Relaxed surfaces of NbMoGe2Sb2 (Pmma)

Miller indices refer to the conventional cell with roughly a = 5.3 Å, b = 5.3 Å, c = 8.1 Å. A slab's termination, or an adsorbate's site, needn't be the most stable one. Unless it was free, the lattice is the bulk crystal's, which may come from another functional.

A (001) slab (4 Ge, 2 Mo, 2 Nb and 4 Sb atoms), relaxed in RPBE:
12
Lattice="5.3266 0 0 0 5.3285 0 0 0 21.0647" pbc="T T F"
Sb 1.332 0 7.318
Sb 3.995 2.664 7.343
Nb 3.995 0 8.527
Mo 1.332 2.664 8.621
Ge 0 1.333 10.532
Ge 2.663 1.333 10.532
Ge 0 3.996 10.532
Ge 2.663 3.996 10.532
Mo 3.995 2.664 12.444
Nb 1.332 0 12.537
Sb 3.995 0 13.746
Sb 1.332 2.664 13.722

A (001) slab with H added as an adsorbate (4 Ge, 1 H, 2 Mo, 2 Nb and 4 Sb atoms), relaxed in RPBE with the first 8 atoms held:
13
Lattice="5.3266 0 0 0 5.3285 0 0 0 21.0647" pbc="T T F"
Sb 1.332 0 6.068
Sb 3.995 2.664 6.093
Nb 3.995 0 7.277
Mo 1.332 2.664 7.371
Ge 0 1.333 9.282
Ge 2.663 1.333 9.282
Ge 0 3.996 9.282
Ge 2.663 3.996 9.282
Mo 3.995 2.664 11.174
Nb 1.332 0 11.348
Sb 3.995 0 12.541
Sb 1.332 2.664 12.526
H 3.995 2.664 12.919

A (001) slab with H added as an adsorbate (4 Ge, 1 H, 2 Mo, 2 Nb and 4 Sb atoms), relaxed in RPBE with the first 8 atoms held:
13
Lattice="5.3266 0 0 0 5.3285 0 0 0 21.0647" pbc="T T F"
Sb 1.332 0 6.068
Sb 3.995 2.664 6.093
Nb 3.995 0 7.277
Mo 1.332 2.664 7.371
Ge 0 1.333 9.282
Ge 2.663 1.333 9.282
Ge 0 3.996 9.282
Ge 2.663 3.996 9.282
Mo 3.995 2.664 11.183
Nb 1.332 0 11.304
Sb 1.332 2.664 12.414
Sb 3.995 0 12.597
H 1.332 2.665 14.136

A (001) slab with CH3 added as an adsorbate (1 C, 4 Ge, 3 H, 2 Mo, 2 Nb and 4 Sb atoms), relaxed in RPBE with the first 8 atoms held:
16
Lattice="5.3266 0 0 0 5.3285 0 0 0 21.0647" pbc="T T F"
Sb 1.332 0 6.068
Sb 3.995 2.664 6.093
Nb 3.995 0 7.277
Mo 1.332 2.664 7.371
Ge 0 1.333 9.282
Ge 2.663 1.333 9.282
Ge 0 3.996 9.282
Ge 2.663 3.996 9.282
Mo 3.994 2.664 11.185
Nb 1.333 0 11.303
Sb 1.325 2.665 12.431
Sb 3.996 0 12.584
C 1.314 2.67 14.638
H 0.872 1.728 14.976
H 2.349 2.763 14.983
H 0.714 3.523 14.969
